Relaxed point defects in Cd2Rh5AsB2 (P4/mbm)

Each is one defect in a periodic cell, named by the atoms that it adds and removes. Nearby atoms may have rearranged, and its site needn't be the most stable one. Unless it was free, the lattice is the bulk crystal's, which may come from another functional.

One interstitial H atom (As6B12Cd12HRh30), relaxed in LDA with the lattice free:
61
Lattice="0 0 8.6752 9.4236 0.0047 0 0.0046 9.4429 0" pbc="T T T"
Rh 7.38 0.679 1.441
Rh 0.676 2.04 1.441
Rh 5.364 2.65 1.441
H 6.576 3.815 1.441
Rh 2.67 4.045 1.441
Rh 9.404 4.723 1.441
Rh 6.756 5.483 1.441
Rh 4.039 6.754 1.441
Rh 8.772 7.424 1.441
Rh 2.04 8.763 1.441
Rh 4.706 9.433 1.441
B 5.886 1.16 2.899
Cd 3.048 1.654 2.889
Cd 7.832 3.006 2.943
B 1.169 3.549 2.889
As 4.672 4.744 2.915
B 8.265 5.912 2.898
Cd 1.653 6.378 2.886
Cd 6.373 7.811 2.897
B 3.541 8.271 2.887
As 0.006 9.438 2.883
Rh 4.701 0.01 4.336
Rh 7.386 0.662 4.346
Rh 0.683 2.035 4.342
Rh 5.389 2.684 4.325
Rh 2.671 4.045 4.331
Rh 9.423 4.727 4.334
Rh 6.747 5.413 4.328
Rh 4.034 6.778 4.331
Rh 8.756 7.408 4.339
Rh 2.031 8.768 4.334
As 0.004 0.001 5.778
B 5.875 1.187 5.778
Cd 3.064 1.669 5.778
Cd 7.756 3.078 5.778
B 1.165 3.545 5.778
As 4.717 4.724 5.778
B 8.243 5.899 5.778
Cd 1.658 6.377 5.778
Cd 6.36 7.786 5.778
B 3.534 8.277 5.778
Rh 4.701 0.01 7.221
Rh 7.386 0.662 7.21
Rh 0.683 2.035 7.214
Rh 5.389 2.684 7.232
Rh 2.671 4.045 7.225
Rh 9.423 4.727 7.222
Rh 6.747 5.413 7.228
Rh 4.034 6.778 7.225
Rh 8.756 7.408 7.218
Rh 2.031 8.768 7.223
Cd 7.832 3.006 8.614
As 4.672 4.744 8.642
B 5.886 1.16 8.658
Cd 3.048 1.654 8.668
B 1.169 3.549 8.668
B 8.265 5.912 8.659
Cd 1.653 6.378 8.671
Cd 6.373 7.811 8.659
B 3.541 8.271 8.67
As 0.006 9.438 8.673
